Relaxed structures: Ibam Ba2ZnBi2(011) on R3m Sb2TeSe2(0001)

2 cells of Ba2ZnBi2(011) on 8 of Sb2TeSe2(0001), with [100] along [10-10]; the film is strained by +2.6% and −2.5% in the plane and −0.1% along its normal. The learned potential PET-MAD placed the film on the substrate, for up to three pairs of terminations. DFT then relaxed up to 6 Å on each side of the interface, with the rest of the substrate held and the rest of the film rigid, and the same atoms of each slab alone.

The interface (28 Ba, 28 Bi, 48 Sb, 48 Se, 24 Te and 14 Zn atoms), relaxed in r2SCAN+rVV10:
190
Lattice="0 7.1247 0 -16.4539 0 0 0 0 64" pbc="T T F"
Se -16.449 2.375 7.069
Se -12.335 2.375 7.069
Se -8.222 2.375 7.069
Se -4.108 2.375 7.069
Se -14.392 5.937 7.069
Se -10.279 5.937 7.069
Se -6.165 5.937 7.069
Se -2.052 5.937 7.069
Sb -16.452 -0.001 8.565
Sb -12.338 -0.001 8.565
Sb -8.225 -0.001 8.565
Sb -4.111 -0.001 8.565
Sb -14.395 3.562 8.565
Sb -10.281 3.562 8.565
Sb -6.168 3.562 8.565
Sb -2.054 3.562 8.565
Se -14.392 1.19 10.396
Se -10.278 1.19 10.396
Se -6.165 1.19 10.396
Se -2.051 1.19 10.396
Se -16.448 4.752 10.396
Se -12.335 4.752 10.396
Se -8.221 4.752 10.396
Se -4.108 4.752 10.396
Sb -12.34 2.375 12.244
Sb -8.227 2.375 12.244
Sb -4.114 2.375 12.244
Sb 0 2.375 12.244
Sb -14.397 5.937 12.244
Sb -10.284 5.937 12.244
Sb -6.17 5.937 12.244
Sb -2.057 5.937 12.244
Te -12.34 0 14.014
Te -8.227 0 14.014
Te -4.114 0 14.014
Te 0 0 14.014
Te -14.397 3.562 14.014
Te -10.284 3.562 14.014
Te -6.17 3.562 14.014
Te -2.057 3.562 14.014
Se -14.397 1.188 17.002
Se -10.284 1.188 17.002
Se -6.17 1.188 17.002
Se -2.057 1.188 17.002
Se -12.34 4.75 17.002
Se -8.227 4.75 17.002
Se -4.114 4.75 17.002
Se 0 4.75 17.002
Sb -12.34 2.375 18.509
Sb -8.227 2.375 18.509
Sb -4.114 2.375 18.509
Sb 0 2.375 18.509
Sb -14.397 5.937 18.509
Sb -10.284 5.937 18.509
Sb -6.17 5.937 18.509
Sb -2.057 5.937 18.509
Se -12.34 0 20.315
Se -8.227 0 20.315
Se -4.114 0 20.315
Se 0 0 20.315
Se -14.397 3.562 20.315
Se -10.284 3.562 20.315
Se -6.17 3.562 20.315
Se -2.057 3.562 20.315
Sb -14.397 1.188 22.163
Sb -10.284 1.188 22.163
Sb -6.17 1.188 22.163
Sb -2.057 1.188 22.163
Sb -12.34 4.75 22.163
Sb -8.227 4.75 22.163
Sb -4.114 4.75 22.163
Sb 0 4.75 22.163
Te -12.34 2.375 23.933
Te -8.227 2.375 23.933
Te -4.114 2.375 23.933
Te 0 2.375 23.933
Te -14.397 5.937 23.933
Te -10.284 5.937 23.933
Te -6.17 5.937 23.933
Te -2.057 5.937 23.933
Se -12.34 0 26.921
Se -8.227 0 26.921
Se -4.114 0 26.921
Se 0 0 26.921
Se -14.397 3.562 26.921
Se -10.284 3.562 26.921
Se -6.17 3.562 26.921
Se -2.057 3.562 26.921
Sb -14.397 1.188 28.428
Sb -10.284 1.188 28.428
Sb -6.17 1.188 28.428
Sb -2.057 1.188 28.428
Sb -12.34 4.75 28.428
Sb -8.227 4.75 28.428
Sb -4.114 4.75 28.428
Sb 0 4.75 28.428
Se -8.215 2.372 30.237
Se -14.407 5.958 30.236
Se -6.164 5.951 30.24
Se -12.344 2.415 30.314
Se -4.123 2.376 30.263
Se -0.013 2.35 30.34
Se -10.308 5.911 30.29
Se -2.018 5.935 30.265
Sb -6.16 3.628 32.012
Sb -0.007 7.11 32.025
Sb -12.32 0.002 32.083
Sb -14.408 3.494 32.109
Sb -10.29 3.573 32.111
Sb -8.239 7.092 32.096
Sb -4.102 7.12 32.062
Sb -2.026 3.53 32.178
Te -6.163 1.243 33.76
Te -14.398 1.037 33.92
Te -10.268 1.165 33.923
Te -2.057 1.162 33.909
Te -4.157 4.741 33.906
Te -12.297 4.752 33.887
Te -8.188 4.755 33.919
Te -0.038 4.723 34.005
Ba -14.184 3.194 36.531
Ba -6.012 6.512 36.572
Bi -6.094 2.963 36.738
Bi -14.316 6.678 36.738
Zn -0.298 5.655 37.042
Zn -8.505 2.007 37.188
Ba -2.764 3.109 37.345
Ba -11.007 6.699 37.468
Bi -2.67 6.698 37.722
Bi -10.86 3.165 37.763
Bi -16.3 3.797 39.275
Bi -8.09 0.177 39.362
Ba -15.972 0.305 39.715
Ba -7.708 3.833 39.77
Zn -10.389 1.725 40.099
Zn -2.153 5.274 40.062
Ba -4.677 0.298 40.834
Ba -12.921 3.85 40.848
Bi -12.632 0.258 41.001
Bi -4.383 3.831 40.998
Bi -9.768 3.211 42.487
Bi -1.54 6.773 42.487
Ba -1.201 3.211 42.633
Ba -9.428 6.774 42.633
Zn -12.03 1.731 43.344
Zn -3.803 5.293 43.344
Ba -6.392 3.239 44.036
Ba -14.619 6.802 44.036
Bi -14.294 3.258 44.194
Bi -6.067 6.82 44.194
Bi -11.361 0.224 45.661
Bi -3.135 3.787 45.661
Ba -2.81 0.241 45.816
Ba -11.037 3.803 45.816
Zn -13.627 1.747 46.506
Zn -5.4 5.31 46.506
Ba -7.997 0.269 47.22
Ba -16.224 3.831 47.22
Bi -15.888 0.268 47.367
Bi -7.662 3.83 47.367
Bi -12.986 3.211 48.841
Bi -4.758 6.773 48.841
Ba -4.419 3.211 48.987
Ba -12.646 6.774 48.987
Zn -15.248 1.731 49.698
Zn -7.021 5.293 49.698
Ba -9.61 3.239 50.39
Ba -1.383 6.802 50.39
Bi -1.058 3.258 50.549
Bi -9.285 6.82 50.549
Bi -14.579 0.224 52.015
Bi -6.353 3.787 52.015
Ba -6.028 0.241 52.171
Ba -14.255 3.803 52.171
Zn -0.393 1.766 52.887
Zn -8.62 5.328 52.887
Ba -11.304 0.326 53.48
Ba -3.077 3.889 53.48
Bi -2.609 0.26 53.819
Bi -10.836 3.823 53.819
Bi -16.192 3.195 55.212
Bi -7.965 6.757 55.212
Ba -7.585 3.208 55.346
Ba -15.812 6.771 55.346
Zn -2.138 2.196 55.997
Zn -10.364 5.758 55.997
Ba -12.889 3.245 56.661
Ba -4.662 6.807 56.661
Bi -4.368 3.2 56.952
Bi -12.595 6.762 56.952

The strained slab of Ibam Ba2ZnBi2(011) alone (28 Ba, 28 Bi and 14 Zn atoms), relaxed in r2SCAN+rVV10:
70
Lattice="0 7.1247 0 -16.4539 0 0 0 0 34.56" pbc="T T F"
Bi -6.563 3.608 6.867
Bi -14.784 7.018 7.008
Ba -14.63 3.492 7.132
Ba -6.448 0.053 7.218
Zn -9.073 3.342 7.311
Zn -0.654 6.024 7.794
Ba -3.356 3.42 8.543
Ba -11.503 6.92 8.527
Bi -11.355 3.334 8.611
Bi -3.07 6.944 8.616
Bi -0.126 3.987 10.013
Bi -8.296 0.257 10.169
Ba -16.104 0.48 10.407
Ba -7.859 3.864 10.371
Zn -10.48 1.863 10.932
Zn -2.324 5.498 10.94
Ba -4.964 0.339 11.7
Ba -13.141 3.962 11.7
Bi -12.8 0.398 11.822
Bi -4.557 3.891 11.859
Bi -9.913 3.343 13.306
Bi -1.686 6.905 13.306
Ba -1.347 3.344 13.452
Ba -9.574 6.906 13.452
Zn -12.176 1.863 14.163
Zn -3.949 5.426 14.163
Ba -6.537 3.372 14.855
Ba -14.764 6.934 14.855
Bi -14.439 3.39 15.014
Bi -6.212 6.953 15.014
Bi -11.507 0.356 16.48
Bi -3.28 3.919 16.48
Ba -2.955 0.373 16.636
Ba -11.182 3.936 16.636
Zn -13.772 1.88 17.326
Zn -5.545 5.442 17.326
Ba -8.143 0.401 18.04
Ba -16.37 3.963 18.04
Bi -16.034 0.4 18.187
Bi -7.807 3.962 18.187
Bi -13.131 3.343 19.661
Bi -4.904 6.905 19.661
Ba -4.565 3.344 19.806
Ba -12.792 6.906 19.806
Zn -15.394 1.863 20.517
Zn -7.167 5.426 20.517
Ba -9.755 3.372 21.21
Ba -1.528 6.934 21.21
Bi -1.203 3.39 21.368
Bi -9.43 6.953 21.368
Bi -14.725 0.356 22.835
Bi -6.498 3.919 22.835
Ba -6.173 0.373 22.99
Ba -14.4 3.936 22.99
Zn -0.539 1.898 23.706
Zn -8.766 5.46 23.706
Ba -11.449 0.459 24.3
Ba -3.222 4.021 24.3
Bi -2.755 0.392 24.638
Bi -10.982 3.955 24.638
Bi -16.338 3.327 26.031
Bi -8.111 6.889 26.031
Ba -7.73 3.341 26.166
Ba -15.957 6.903 26.166
Zn -2.283 2.328 26.816
Zn -10.51 5.89 26.816
Ba -13.035 3.377 27.48
Ba -4.808 6.94 27.48
Bi -4.513 3.332 27.771
Bi -12.741 6.894 27.771
